Relaxed structures: R-3m Sr2NI(11-20) on Pm-3m SrTiO3(100)

2 cells of Sr2NI(11-20) on 7 of SrTiO3(100), with [2-201] along [012]; the film is strained by +2.7% and −3.0% in the plane and +0.5% along its normal. The learned potential PET-MAD placed the film on the substrate, for up to three pairs of terminations. DFT then relaxed up to 6 Å on each side of the interface, with the rest of the substrate held and the rest of the film rigid, and the same atoms of each slab alone.

The interface (18 I, 18 N, 105 O, 71 Sr and 35 Ti atoms), relaxed in r2SCAN+rVV10:
247
Lattice="3.902 7.804 0 -11.7059 3.902 0 0 0 50.4" pbc="T T F"
O -1.954 1.948 6.944
O -9.758 5.85 6.944
O -5.856 5.85 6.944
O -1.954 5.85 6.944
O 1.948 5.85 6.944
O -5.856 9.752 6.944
O -1.954 9.752 6.944
Sr -11.702 3.904 7.153
Sr -7.8 3.904 7.153
Sr -3.898 3.904 7.153
Sr 0.004 3.904 7.153
Sr -7.8 7.806 7.153
Sr -3.898 7.806 7.153
Sr 0.004 7.806 7.153
Ti -5.852 1.952 8.845
Ti -1.95 1.952 8.845
Ti -9.754 5.854 8.845
Ti -5.852 5.854 8.845
Ti -1.95 5.854 8.845
Ti 1.952 5.854 8.845
Ti -5.852 9.756 8.845
O -3.903 1.949 8.89
O -0.001 1.949 8.89
O -9.756 3.9 8.889
O -5.854 3.9 8.889
O -1.952 3.9 8.889
O 1.95 3.9 8.889
O -7.805 5.851 8.89
O -3.903 5.851 8.89
O -0.001 5.851 8.89
O -5.854 7.802 8.889
O -1.952 7.802 8.889
O 1.95 7.802 8.889
O -7.805 9.753 8.89
O -3.903 9.753 8.89
O -1.952 1.949 10.856
Sr -11.704 3.903 10.898
Sr -7.802 3.903 10.898
Sr -3.9 3.903 10.898
Sr 0.002 3.903 10.898
O -9.756 5.851 10.856
O -5.854 5.851 10.856
O -1.952 5.851 10.856
O 1.95 5.851 10.856
Sr -7.802 7.805 10.898
Sr -3.9 7.805 10.898
Sr 0.002 7.805 10.898
O -5.854 9.753 10.856
O -1.952 9.753 10.856
Ti -5.853 1.951 12.791
O -3.902 1.951 12.791
Ti -1.951 1.951 12.791
O 0 1.951 12.791
O -9.755 3.902 12.791
O -5.853 3.902 12.791
O -1.951 3.902 12.791
O 1.951 3.902 12.791
Ti -9.755 5.853 12.791
O -7.804 5.853 12.791
Ti -5.853 5.853 12.791
O -3.902 5.853 12.791
Ti -1.951 5.853 12.791
O 0 5.853 12.791
Ti 1.951 5.853 12.791
O -5.853 7.804 12.791
O -1.951 7.804 12.791
O 1.951 7.804 12.791
O -7.804 9.755 12.791
Ti -5.853 9.755 12.791
O -3.902 9.755 12.791
Sr 0 0 14.742
O -5.853 1.951 14.742
O -1.951 1.951 14.742
Sr -7.804 3.902 14.742
Sr -3.902 3.902 14.742
Sr 0 3.902 14.742
O -9.755 5.853 14.742
O -5.853 5.853 14.742
O -1.951 5.853 14.742
O 1.951 5.853 14.742
Sr -7.804 7.804 14.742
Sr -3.902 7.804 14.742
Sr 0 7.804 14.742
O -5.853 9.755 14.742
Ti -5.853 1.951 16.693
O -3.902 1.951 16.693
Ti -1.951 1.951 16.693
O 0 1.951 16.693
O -9.755 3.902 16.693
O -5.853 3.902 16.693
O -1.951 3.902 16.693
O 1.951 3.902 16.693
Ti -9.755 5.853 16.693
O -7.804 5.853 16.693
Ti -5.853 5.853 16.693
O -3.902 5.853 16.693
Ti -1.951 5.853 16.693
O 0 5.853 16.693
Ti 1.951 5.853 16.693
O -5.853 7.804 16.693
O -1.951 7.804 16.693
O 1.951 7.804 16.693
O -7.804 9.755 16.693
Ti -5.853 9.755 16.693
O -3.902 9.755 16.693
Sr 0 0 18.644
O -5.853 1.951 18.644
O -1.951 1.951 18.644
Sr -7.804 3.902 18.644
Sr -3.902 3.902 18.644
Sr 0 3.902 18.644
O -9.755 5.853 18.644
O -5.853 5.853 18.644
O -1.951 5.853 18.644
O 1.951 5.853 18.644
Sr -7.804 7.804 18.644
Sr -3.902 7.804 18.644
Sr 0 7.804 18.644
O -5.853 9.755 18.644
Ti -1.965 1.953 20.539
O -7.794 5.86 20.533
O 0.016 5.867 20.46
Ti -5.858 9.758 20.544
O -3.914 9.763 20.542
O -3.885 1.938 20.575
O -0.009 1.965 20.633
O -9.772 3.888 20.575
O -5.831 3.922 20.591
O -1.942 3.911 20.562
O 1.959 3.922 20.612
Ti -5.871 5.841 20.576
Ti -1.947 5.846 20.561
Ti 1.915 5.849 20.557
O -5.84 7.809 20.617
O -1.961 7.777 20.595
O 1.978 7.821 20.648
Ti -1.981 9.75 20.648
Ti -9.744 5.827 20.664
O -3.88 5.85 20.716
O -7.805 9.75 20.688
Sr 0.056 3.816 22.547
O -9.701 5.828 22.535
O -1.964 9.73 22.487
O -5.706 9.804 22.548
O -2.018 2.107 22.558
Sr -4.037 3.784 22.586
Sr -11.631 3.962 22.637
O -6.038 5.834 22.554
O -1.588 5.831 22.567
O 1.704 5.839 22.551
Sr -7.854 7.727 22.553
Sr -3.858 7.91 22.584
Sr -0.07 7.893 22.591
Sr -7.78 3.887 22.677
O -3.842 5.857 23.982
Ti -2.051 5.859 24.321
Ti 1.956 5.895 24.335
O 1.945 7.866 24.334
O -7.801 9.681 24.283
Ti -5.803 9.743 24.345
Ti -2.008 1.97 24.354
Ti -5.823 5.757 24.39
O -0.071 2.046 24.583
O -5.872 3.917 24.559
O 1.97 3.989 24.564
O -1.868 7.7 24.634
O -5.88 7.814 24.56
O -3.835 1.905 24.699
O -9.742 3.843 24.686
O -1.888 3.977 24.673
O -3.951 9.789 24.68
O -7.707 5.817 24.757
Ti -9.853 5.817 24.923
O 0.151 5.916 25.024
Ti -1.97 9.665 25.092
Sr -7.739 7.765 26.188
Sr -0.103 3.92 26.346
Sr -7.905 3.876 26.593
Sr 0.127 7.815 26.633
N -9.765 6.198 26.663
N -1.99 9.569 26.853
I -4.493 5.583 27.008
I 3.416 7.084 27.069
I -2.17 2.474 28.551
Sr -2.605 7.634 28.824
I -6.104 8.434 28.914
Sr -5.595 3.197 29.002
Sr -10.226 5.358 28.966
N -0.22 6.405 28.96
N -7.944 4.284 29.154
Sr 2.041 5.223 29.22
N 1.698 3.404 30.902
Sr -0.76 4.652 30.874
I -4.083 5.405 30.918
Sr -7.525 6.051 30.891
Sr 0.197 8.053 30.883
N -2.13 9.234 30.901
Sr -4.524 10.47 30.944
I 3.631 7.37 31.013
I -2.175 2.44 32.931
Sr -5.623 3.12 32.935
N -8.021 4.384 32.935
Sr 2.181 5.071 32.935
Sr -10.418 5.645 32.933
N -0.217 6.335 32.935
Sr -2.614 7.596 32.933
I -6.077 8.293 32.931
Sr -0.663 4.669 34.944
I -4.126 5.366 34.942
Sr -7.574 6.046 34.946
N -9.972 7.31 34.946
Sr 0.23 7.997 34.946
N -2.168 9.261 34.946
Sr -4.565 10.522 34.944
I -8.028 11.219 34.942
I -2.175 2.44 36.953
Sr -5.623 3.12 36.957
N -8.021 4.384 36.958
Sr 2.181 5.071 36.957
Sr -10.418 5.645 36.955
N -0.217 6.335 36.958
Sr -2.614 7.596 36.955
I -6.077 8.293 36.953
I -4.129 5.364 38.91
N -9.972 7.312 38.859
N -2.168 9.263 38.859
I -8.031 11.217 38.91
Sr -0.605 4.64 38.974
Sr -7.63 6.077 38.978
Sr 0.174 8.028 38.978
Sr -4.508 10.493 38.974
Sr -5.553 3.241 40.944
Sr 2.251 5.192 40.944
Sr -10.484 5.529 40.943
Sr -2.681 7.48 40.943
I -2.172 2.439 41.078
N -8.019 4.385 41.118
N -0.215 6.336 41.118
I -6.073 8.292 41.078
N -9.968 7.313 42.459
N -2.164 9.264 42.459
Sr -0.333 4.454 42.93
Sr -7.897 6.26 42.933
Sr -0.093 8.211 42.933
Sr -4.235 10.307 42.93
I -4.13 5.379 43.457
I -8.032 11.232 43.457

The strained slab of R-3m Sr2NI(11-20) alone (18 I, 18 N and 36 Sr atoms), relaxed in r2SCAN+rVV10:
72
Lattice="3.902 7.804 0 -11.7059 3.902 0 0 0 30.24" pbc="T T F"
I -4.141 5.374 6.593
I 3.659 7.325 6.593
Sr -0.346 4.458 7.153
Sr -7.879 6.27 7.159
Sr -0.074 8.22 7.159
Sr -4.247 10.311 7.153
N -9.968 7.315 7.626
N -2.164 9.266 7.626
N -8.02 4.388 8.945
N -0.216 6.339 8.945
I -2.172 2.449 8.967
I -6.074 8.303 8.965
Sr -5.561 3.26 9.116
Sr 2.242 5.212 9.114
Sr -10.479 5.518 9.112
Sr -2.675 7.468 9.112
Sr -0.596 4.644 11.095
I -4.125 5.37 11.141
Sr -7.642 6.088 11.095
Sr 0.162 8.038 11.095
Sr -4.498 10.497 11.094
I -8.027 11.223 11.141
N -9.973 7.316 11.214
N -2.169 9.267 11.214
I -2.177 2.446 13.108
Sr -5.624 3.126 13.112
N -8.022 4.39 13.112
Sr 2.179 5.077 13.112
Sr -10.419 5.651 13.11
N -0.218 6.341 13.112
Sr -2.615 7.602 13.11
I -6.079 8.299 13.108
Sr -0.664 4.676 15.121
I -4.128 5.373 15.119
Sr -7.575 6.053 15.123
N -9.973 7.317 15.123
Sr 0.229 8.004 15.123
N -2.169 9.268 15.123
Sr -4.566 10.529 15.121
I -8.03 11.226 15.119
I -2.177 2.446 17.13
Sr -5.624 3.126 17.134
N -8.022 4.39 17.134
Sr 2.179 5.077 17.134
Sr -10.419 5.651 17.132
N -0.218 6.341 17.134
Sr -2.615 7.602 17.132
I -6.079 8.299 17.13
N -9.973 7.318 19.036
N -2.169 9.269 19.036
I -4.13 5.371 19.087
I -8.032 11.224 19.087
Sr -0.607 4.646 19.151
Sr -7.631 6.084 19.155
Sr 0.172 8.035 19.155
Sr -4.509 10.499 19.151
Sr -5.554 3.247 21.121
Sr 2.25 5.198 21.121
Sr -10.486 5.536 21.12
Sr -2.682 7.487 21.12
I -2.173 2.445 21.255
N -8.02 4.392 21.295
N -0.216 6.343 21.295
I -6.075 8.298 21.255
N -9.969 7.319 22.636
N -2.165 9.271 22.636
Sr -0.334 4.46 23.107
Sr -7.898 6.267 23.109
Sr -0.094 8.218 23.109
Sr -4.236 10.313 23.107
I -4.131 5.386 23.634
I -8.033 11.239 23.634

The interface (18 I, 18 N, 105 O, 71 Sr and 35 Ti atoms), relaxed in r2SCAN+rVV10:
247
Lattice="3.902 7.804 0 -11.7059 3.902 0 0 0 50.4" pbc="T T F"
O -3.856 1.98 6.874
O 0.046 1.98 6.874
O -9.717 3.937 6.868
O -5.815 3.937 6.868
O -1.913 3.937 6.868
O -7.758 5.881 6.874
O -3.856 5.881 6.874
O 0.046 5.881 6.874
O -9.717 7.839 6.868
O -5.815 7.839 6.868
O -1.913 7.839 6.868
O 1.989 7.839 6.868
O -7.758 9.783 6.874
O -3.856 9.783 6.874
Ti -2.012 1.905 6.962
Ti -9.816 5.806 6.962
Ti -5.914 5.806 6.962
Ti -2.012 5.806 6.962
Ti 1.89 5.806 6.962
Ti -5.914 9.708 6.962
Ti -2.012 9.708 6.962
Sr -7.839 3.886 8.702
Sr -3.937 3.886 8.702
Sr -0.035 3.886 8.702
Sr -7.839 7.787 8.702
Sr -3.937 7.787 8.702
Sr -0.035 7.787 8.702
Sr 3.867 7.787 8.702
O -5.834 1.957 8.802
O -1.932 1.957 8.802
O -9.736 5.859 8.802
O -5.834 5.859 8.802
O -1.932 5.859 8.802
O 1.97 5.859 8.802
O -5.834 9.761 8.802
Ti -1.994 1.948 10.77
O -3.88 1.952 10.753
O 0.022 1.952 10.753
O -9.727 3.902 10.753
O -5.825 3.902 10.753
O -1.923 3.902 10.753
Ti -9.798 5.85 10.77
Ti -5.896 5.85 10.77
Ti -1.994 5.85 10.77
Ti 1.908 5.85 10.77
O -7.782 5.854 10.753
O -3.88 5.854 10.753
O 0.022 5.854 10.753
O -9.727 7.804 10.753
O -5.825 7.804 10.753
O -1.923 7.804 10.753
O 1.979 7.804 10.753
O -7.782 9.756 10.753
Ti -5.896 9.752 10.77
O -3.88 9.756 10.753
Ti -1.994 9.752 10.77
Sr 0 0 12.692
O -5.853 1.951 12.692
O -1.951 1.951 12.692
Sr -7.804 3.902 12.692
Sr -3.902 3.902 12.692
Sr 0 3.902 12.692
O -9.755 5.853 12.692
O -5.853 5.853 12.692
O -1.951 5.853 12.692
O 1.951 5.853 12.692
Sr -7.804 7.804 12.692
Sr -3.902 7.804 12.692
Sr 0 7.804 12.692
O -5.853 9.755 12.692
Ti -5.853 1.951 14.643
O -3.902 1.951 14.643
Ti -1.951 1.951 14.643
O 0 1.951 14.643
O -9.755 3.902 14.643
O -5.853 3.902 14.643
O -1.951 3.902 14.643
O 1.951 3.902 14.643
Ti -9.755 5.853 14.643
O -7.804 5.853 14.643
Ti -5.853 5.853 14.643
O -3.902 5.853 14.643
Ti -1.951 5.853 14.643
O 0 5.853 14.643
Ti 1.951 5.853 14.643
O -5.853 7.804 14.643
O -1.951 7.804 14.643
O 1.951 7.804 14.643
O -7.804 9.755 14.643
Ti -5.853 9.755 14.643
O -3.902 9.755 14.643
Sr 0 0 16.594
O -5.853 1.951 16.594
O -1.951 1.951 16.594
Sr -7.804 3.902 16.594
Sr -3.902 3.902 16.594
Sr 0 3.902 16.594
O -9.755 5.853 16.594
O -5.853 5.853 16.594
O -1.951 5.853 16.594
O 1.951 5.853 16.594
Sr -7.804 7.804 16.594
Sr -3.902 7.804 16.594
Sr 0 7.804 16.594
O -5.853 9.755 16.594
Ti -5.853 1.951 18.545
O -3.902 1.951 18.545
Ti -1.951 1.951 18.545
O 0 1.951 18.545
O -9.755 3.902 18.545
O -5.853 3.902 18.545
O -1.951 3.902 18.545
O 1.951 3.902 18.545
Ti -9.755 5.853 18.545
O -7.804 5.853 18.545
Ti -5.853 5.853 18.545
O -3.902 5.853 18.545
Ti -1.951 5.853 18.545
O 0 5.853 18.545
Ti 1.951 5.853 18.545
O -5.853 7.804 18.545
O -1.951 7.804 18.545
O 1.951 7.804 18.545
O -7.804 9.755 18.545
Ti -5.853 9.755 18.545
O -3.902 9.755 18.545
Sr -7.821 3.906 20.45
Sr 0.011 3.897 20.441
Sr -7.814 7.817 20.446
Sr -0.004 7.807 20.436
O -1.903 1.988 20.498
Sr -11.698 3.9 20.468
Sr -3.913 3.906 20.453
O -9.796 5.837 20.47
O -2.023 5.795 20.502
O -5.781 5.868 20.52
O 1.985 5.87 20.457
Sr -3.915 7.818 20.464
O -5.843 9.732 20.512
O -1.971 9.76 20.464
O -3.886 1.958 22.346
O -0.01 5.846 22.34
O -7.791 5.868 22.332
O -9.736 3.879 22.421
O 1.943 3.905 22.421
O -1.971 7.75 22.371
O 1.94 7.841 22.395
Ti -1.978 1.959 22.459
O -0.014 1.952 22.531
O -5.854 3.914 22.518
O -1.963 3.893 22.492
Ti -9.781 5.827 22.486
Ti -1.954 5.837 22.463
Ti -5.877 5.912 22.501
Ti 1.955 5.894 22.459
O -5.827 7.822 22.504
O -7.785 9.746 22.469
Ti -5.86 9.774 22.535
O -3.903 9.762 22.492
Ti -1.969 9.755 22.458
O -3.907 5.84 22.63
Sr 0.061 3.921 24.141
Sr -7.934 7.836 24.14
Sr -0.018 7.768 24.108
Sr -3.986 3.865 24.239
Sr -7.796 3.974 24.155
O -9.616 5.79 24.322
O 1.881 5.963 24.285
Sr -3.769 7.785 24.333
O -1.806 9.549 24.255
Sr -0.07 0.046 24.472
O -2.091 1.964 24.52
O -1.762 5.814 24.478
O -6.078 5.956 24.475
O -5.833 9.798 24.554
Sr -6.139 6.697 26.845
Sr -2.174 1.555 26.998
I -6.157 2.651 26.996
I 1.84 4.179 26.955
Sr -1.767 5.301 26.963
Sr -5.745 10.659 27.066
N -0.091 0.261 27.204
N -3.922 6.233 27.322
I -0.12 7.34 28.796
N -2.001 3.316 28.896
Sr 0.408 2.002 28.985
I -8.017 5.216 29.003
Sr -3.615 7.982 29.023
N -5.978 9.127 29.03
Sr -8.414 10.302 28.985
Sr -4.341 4.476 29.081
N -0.134 0.359 31.045
Sr -2.445 1.613 30.997
I -5.947 2.314 31.026
I 1.797 4.278 31.018
Sr -1.583 4.984 30.996
Sr -6.399 7.441 30.989
Sr -5.56 10.786 31.012
N -3.978 6.204 31.055
Sr 0.344 2.02 33.005
N -2.054 3.284 33.005
Sr -4.451 4.545 33.003
I -7.914 5.242 33.001
I -0.11 7.193 33.001
Sr -3.558 7.873 33.005
N -5.956 9.137 33.005
Sr -8.353 10.398 33.003
N -0.103 0.358 35.016
Sr -2.5 1.619 35.014
I -5.963 2.316 35.012
I 1.841 4.267 35.012
Sr -1.607 4.947 35.016
N -4.005 6.211 35.016
Sr -6.402 7.472 35.014
Sr -5.509 10.8 35.016
Sr 0.344 2.02 37.027
N -2.054 3.284 37.027
Sr -4.451 4.545 37.025
I -7.914 5.242 37.023
I -0.11 7.193 37.023
Sr -3.558 7.873 37.027
N -5.956 9.137 37.027
Sr -8.353 10.398 37.025
N -0.103 0.359 38.929
N -4.005 6.212 38.929
Sr -2.442 1.589 39.044
I -5.966 2.314 38.98
I 1.838 4.265 38.98
Sr -1.663 4.978 39.048
Sr -6.344 7.442 39.044
Sr -5.565 10.831 39.048
Sr 0.415 2.141 41.014
Sr -4.517 4.43 41.013
Sr -3.487 7.994 41.014
Sr -8.419 10.283 41.013
I -7.91 5.241 41.148
I -0.106 7.192 41.148
N -2.052 3.286 41.188
N -5.954 9.139 41.188
N -0.099 0.36 42.529
N -4.001 6.213 42.529
Sr -2.169 1.403 43
Sr -1.93 5.161 43.002
Sr -6.071 7.256 43
Sr -5.832 11.014 43.002
I -5.967 2.329 43.527
I 1.837 4.28 43.527
